Relaxed surfaces of TbReCo (Imma)

Miller indices refer to the conventional cell with roughly a = 5.5 Å, b = 5.0 Å, c = 7.5 Å. A slab's termination, or an adsorbate's site, needn't be the most stable one. Unless it was free, the lattice is the bulk crystal's, which may come from another functional.

A (101) slab (12 Co, 12 Re and 12 Tb atoms, net moment 1.7 μB), relaxed in r2SCAN:
36
Lattice="5.2788 0 0 0.4792 8.8492 0 0 0 28.6885" pbc="T T F"
Co 3.159 5.991 7.945
Tb 2.881 2.916 8.31
Tb 0.483 7.526 8.252
Re 4.332 5.171 9.843
Co 1.651 5.19 9.882
Re 3.111 7.468 9.868
Re 1.422 0.803 9.955
Co 4.075 0.792 9.954
Re 0.227 2.976 9.964
Tb 0.399 7.364 11.535
Tb 2.792 2.957 11.581
Co 5.499 4.411 12.125
Co 3.094 8.838 12.121
Tb 5.343 1.467 12.712
Tb 2.951 5.896 12.679
Re 2.638 1.431 14.344
Re 5.517 5.855 14.344
Co 1.676 8.059 14.335
Re 4.311 8.061 14.329
Re 1.444 3.649 14.359
Co 4.079 3.651 14.354
Tb 5.211 1.394 15.977
Tb 2.803 5.814 16.01
Co 2.66 2.872 16.567
Co 5.534 7.299 16.564
Tb 2.963 8.754 17.108
Tb 5.356 4.346 17.153
Co 1.2 2.069 18.734
Re 3.854 2.058 18.734
Re 5.527 8.734 18.724
Re 2.644 4.242 18.82
Re 1.423 6.54 18.845
Co 4.104 6.521 18.807
Tb 5.271 4.184 20.436
Tb 2.873 8.795 20.378
Co 2.596 5.719 20.743

A (101) slab (6 Co, 6 Re and 6 Tb atoms, net moment 1.1 μB), relaxed in r2SCAN with the first 8 atoms held:
18
Lattice="5.0335 0 0 2.5168 4.6403 0 0 0 28.1209" pbc="T T F"
Tb 3.775 3.872 11.559
Co 1.258 2.32 12.126
Tb 3.775 0.768 12.694
Co 1.258 0.681 14.344
Re 2.517 3.001 14.344
Re 5.034 3.001 14.344
Tb 3.775 0.593 15.995
Co 3.775 3.681 16.562
Co 3.775 0.988 7.975
Tb 3.775 3.99 8.249
Re 2.495 1.652 9.909
Re 5.055 1.652 9.909
Co 6.292 3.948 9.93
Tb 1.258 2.123 17.134
Co 3.775 2.032 18.771
Re 2.51 4.35 18.774
Re 5.04 4.35 18.774
Tb 1.258 2.029 20.366

A (011) slab (12 Co, 12 Re and 12 Tb atoms, net moment 1.6 μB), relaxed in r2SCAN:
36
Lattice="5.5166 0 0 0 9.0018 0 0 0 27.8992" pbc="T T F"
Re 0.023 4.412 8.033
Tb 2.748 5.885 8.124
Tb 5.512 1.262 8.212
Co 1.43 3.555 9.678
Co 4.085 3.572 9.66
Re 5.511 6.106 9.651
Re 2.752 1.404 9.813
Co 1.388 8.213 9.803
Co 4.133 8.221 9.821
Tb 2.758 5.837 11.302
Tb 5.515 1.343 11.36
Re 2.758 2.785 11.856
Re 0.001 7.342 11.912
Tb 5.516 4.349 12.276
Tb 2.76 8.811 12.441
Co 1.379 1.971 13.95
Co 4.137 1.971 13.95
Re 2.758 4.203 13.914
Co 1.379 6.472 13.95
Co 4.137 6.472 13.95
Re 0 8.742 13.985
Tb 5.514 4.133 15.458
Tb 2.759 8.596 15.623
Re 0 1.157 16.043
Re 2.757 5.603 15.987
Tb 2.759 2.6 16.539
Tb 0 7.108 16.597
Re 0.007 2.539 18.086
Co 1.37 4.732 18.097
Co 4.141 4.724 18.078
Co 1.328 0.388 18.221
Co 4.19 0.371 18.239
Re 2.764 6.838 18.249
Tb 2.763 2.681 19.687
Tb 0.011 7.06 19.775
Re 2.736 8.532 19.866

A (001) slab (12 Co, 12 Re and 12 Tb atoms), relaxed in r2SCAN:
36
Lattice="5.5166 0 0 0 10.067 0 0 0 26.5744" pbc="T T F"
Co 1.389 8.825 7.999
Co 4.127 8.825 7.999
Tb 2.759 1.341 8.395
Tb 2.758 6.27 8.395
Re 0 0.05 9.51
Re 0 7.46 9.544
Re 0 2.535 9.629
Re 0 5.018 9.597
Tb 2.758 3.803 10.539
Tb 2.758 8.815 10.484
Co 1.388 1.278 11.376
Co 4.129 1.278 11.376
Co 1.393 6.28 11.402
Co 4.123 6.28 11.402
Tb 0 8.799 12.313
Tb 0 3.789 12.352
Re 2.758 0.001 13.279
Re 2.758 2.517 13.287
Re 2.758 5.033 13.295
Re 2.758 7.55 13.287
Tb 0 1.244 14.223
Tb 0 6.302 14.261
Co 1.388 3.756 15.199
Co 4.129 3.756 15.199
Co 1.393 8.82 15.172
Co 4.123 8.82 15.172
Tb 2.758 1.231 16.035
Tb 2.758 6.285 16.09
Re 0 2.499 16.946
Re 0 0.015 16.978
Re 0 7.641 17.03
Re 0 4.984 17.065
Tb 2.758 3.693 18.179
Tb 2.758 8.831 18.179
Co 1.39 6.275 18.576
Co 4.127 6.276 18.576

A (103) slab (20 Co, 20 Re and 20 Tb atoms, net moment 2.4 μB), relaxed in r2SCAN:
60
Lattice="9.4197 0 0 -2.6897 9.7011 0 0 0 26.7187" pbc="T T F"
Co -0.86 8.91 8.017
Tb 6.336 0.392 8.454
Tb 4.971 5.359 8.455
Re 3.339 0.915 8.943
Tb 0.239 1.502 8.853
Co 7.262 3.322 8.945
Tb -1.053 6.122 8.856
Re 1.319 8.211 8.942
Re 2.726 3.384 8.999
Re 2.061 5.789 9.002
Co 6.183 8.235 8.97
Co 4.956 2.683 9.978
Co 3.637 7.537 9.989
Tb 0.323 4.012 10.846
Tb -1.047 8.853 10.811
Re 7.254 1.996 11.033
Re 6.579 4.453 11.041
Re 5.919 6.853 11.036
Re 5.237 9.298 11.031
Co 2.539 2.013 11.127
Co 1.195 6.862 11.135
Tb 4.808 0.026 11.396
Tb 3.473 4.883 11.419
Co 0.113 1.344 12.154
Co -1.222 6.187 12.163
Tb 4.897 2.658 13.131
Tb 3.552 7.521 13.134
Re 2.419 0.67 13.354
Co 7.133 0.667 13.358
Re 1.751 3.097 13.359
Re 1.083 5.524 13.365
Co 5.788 5.527 13.36
Re 0.406 7.948 13.359
Tb 8.024 3.536 13.588
Tb 6.679 8.375 13.585
Co 4.723 0.007 14.556
Co 3.388 4.85 14.565
Tb 0.028 1.312 15.3
Tb -1.307 6.168 15.323
Co 0.962 4.181 15.591
Co -0.384 9.033 15.584
Re 6.342 1.741 15.678
Re 5.667 4.198 15.686
Re 4.995 6.597 15.687
Re 4.312 9.042 15.683
Tb 3.178 2.182 15.873
Tb 1.859 7.043 15.908
Co 7.965 3.511 16.74
Co 6.595 8.359 16.729
Re 1.44 0.405 17.717
Re 0.775 2.81 17.72
Co 4.048 7.661 17.748
Co 5.659 2.872 17.774
Re 0.162 5.28 17.775
Re -0.507 7.684 17.776
Tb 4.555 0.072 17.863
Tb 3.262 4.692 17.866
Tb 7.95 0.835 18.264
Tb 6.585 5.802 18.265
Co 1.672 6.986 18.702
